Relaxed structures from a DFT study of these cases:
- the reaction N-H* + HfCl4 → N-HfCl3* + HCl at a full inhibitor layer of acetylacetone (enol) (bound by Hacac + NH2* → C5H7O2* + NH3; 3.4 per nm²), less one molecule per cell, on amorphous Si3N4 with 4.3 NH2 and 4.3 NH per nm²
- HfCl4 adsorbed on a full inhibitor layer of acetylacetone (enol) (bound by Hacac + NH2* → C5H7O2* + NH3; 3.4 per nm²), less one molecule per cell, on amorphous Si3N4 with 4.3 NH2 and 4.3 NH per nm²
- the reaction N-H* + HfCl4 → N-HfCl3* + HCl at a full inhibitor layer of acetylacetone (enol) (bound by Hacac + NH2* → C5H7O2* + NH3; 3.4 per nm²) on amorphous Si3N4 with 4.3 NH2 and 4.3 NH per nm²
- the reaction [C5H7O2]* + HfCl4 → Cl* + [C5H7O2]HfCl3 at a full inhibitor layer of acetylacetone (enol) (bound by Hacac + NH2* → C5H7O2* + NH3; 3.4 per nm²), less one molecule per cell, on amorphous Si3N4 with 4.3 NH2 and 4.3 NH per nm²
- HfCl4 adsorbed on a full inhibitor layer of acetylacetone (enol) (bound by Hacac + NH2* → C5H7O2* + NH3; 3.4 per nm²) on amorphous Si3N4 with 4.3 NH2 and 4.3 NH per nm²
- the reaction [C5H7O2]* + HfCl4 → Cl* + [C5H7O2]HfCl3 at a full inhibitor layer of acetylacetone (enol) (bound by Hacac + NH2* → C5H7O2* + NH3; 3.4 per nm²) on amorphous Si3N4 with 4.3 NH2 and 4.3 NH per nm²

They can include metastable forms and reference structures, such as a clean host or a free molecule. Learned potentials proposed many of the starting structures, and made any amorphous part.

A slab (C10ClH36N43O4Si31), relaxed in r2SCAN+rVV10 with the first 39 atoms held:
125
Lattice="10.7284 0 0 0.5929 10.8538 0 0 0 27.5" pbc="T T F"
H 2.188 4.547 6
H 5.754 2.33 6.18
H 10.494 4.261 6.169
H 3.997 7.335 6.398
H 6.981 8.052 6.417
H 3.483 2.948 6.589
H 6.258 10.457 6.727
H 5.228 4.859 6.786
Si 1.007 4.577 6.898
H 1.956 8.568 7.009
H 10.335 1.802 7.178
N 3.734 6.919 7.282
Si 5.192 1.868 7.478
N 3.711 2.662 7.536
N 8.811 6.255 7.483
H 2.967 10.382 7.474
N 5.474 0.144 7.553
H 8.732 0.884 7.605
H 11.187 8.916 7.608
N 0.959 6.191 7.706
Si 7.428 7.49 7.714
N 8.138 0.096 7.828
Si 4.791 5.75 7.882
Si 2.231 7.385 7.867
N 10.335 8.554 8.019
N 1.193 3.546 8.275
Si 10.277 6.88 8.401
N 3.258 10.443 8.433
Si 10.619 2.415 8.501
N 6.178 6.616 8.522
Si 6.697 0.455 8.707
N 6.376 2.136 8.839
Si 2.889 3.427 8.774
Si 9.291 9.658 8.783
Si 8.696 4.95 8.914
N 7.897 8.588 8.904
N 9.094 3.269 8.985
N 3.942 4.813 9.137
N 2.371 7.853 9.543
N 0.539 1.131 9.55
Si 2.26 0.798 9.612
Si 3.486 9.262 9.632
Si 7.501 3.024 9.841
N 9.791 5.968 9.788
N 7.272 4.736 9.887
N 3.068 2.268 10.006
N 4.985 8.642 10.023
Si 6.647 8.918 10.041
Si 6.425 6.193 10.214
N 7.104 10.531 10.346
N 9.648 10.516 10.314
Si 3.932 5.095 10.826
N 3.422 10.565 10.804
Si 10.53 0.259 10.891
Si 1.961 7.076 11.108
N 7.055 7.579 11.086
N 5.012 6.293 11.238
N 2.313 5.349 11.309
N 7.798 2.445 11.45
Si 10.03 5.751 11.447
Si 8.426 10.348 11.513
Si 3.669 2.452 11.624
N 4.646 3.793 11.596
Si 4.701 7.945 11.625
N 0.965 9.678 11.617
N 11.105 7.06 11.741
N 10.521 4.113 11.796
N 3.037 7.996 12.148
N 4.746 1.269 12.242
Si 4.381 10.71 12.248
N 10.507 1.355 12.252
Si 9.441 2.767 12.296
Si 1.432 4.239 12.34
Si 10.636 8.571 12.435
N 8.953 8.867 12.369
H 5.155 3.995 12.457
N 8.712 6.004 12.513
Si 7.941 7.499 12.514
Si 6.471 1.78 12.557
N 2.227 2.712 12.597
N 5.279 9.282 12.597
N 7.399 0.39 12.906
Si 2.134 9.36 12.853
Si 1.279 1.38 13.204
N 2.948 10.829 13.312
H 8.834 5.561 13.42
H 5.508 9.136 13.572
H 7.905 10.684 13.742
N 6.21 2.909 13.813
N 9.05 3.127 13.917
O 1.23 4.91 13.856
H 3.585 6.335 13.905
N 0.863 8.788 13.88
H 7.042 3.363 14.182
H 3.852 4.63 14.225
H 9.604 3.835 14.392
Cl 6.949 7.456 14.354
H 8.931 2.331 14.527
H 5.525 2.687 14.52
C 3.418 5.543 14.642
H 0.956 8.088 14.604
O 0.727 1.662 14.733
C 1.952 5.393 14.86
H 3.076 2.871 15.199
O 9.79 5.502 15.402
H 9.607 0.498 15.497
H 3.264 1.166 15.58
H 3.937 5.8 15.563
C 1.312 1.917 15.918
C 2.792 2.095 15.912
C 1.34 5.754 16.021
H 8.088 1.162 16.206
C 10.635 5.708 16.275
C 9.104 0.816 16.408
H 1.981 6.084 16.827
H 3.159 2.357 16.902
C 0.566 2.044 17.036
H 9.61 10.797 17.061
C 9.849 1.871 17.202
C 10.192 5.908 17.699
H 9.208 6.374 17.714
H 1.076 2.393 17.926
O 9.258 2.503 18.067
H 10.091 4.916 18.155
H 10.903 6.487 18.289
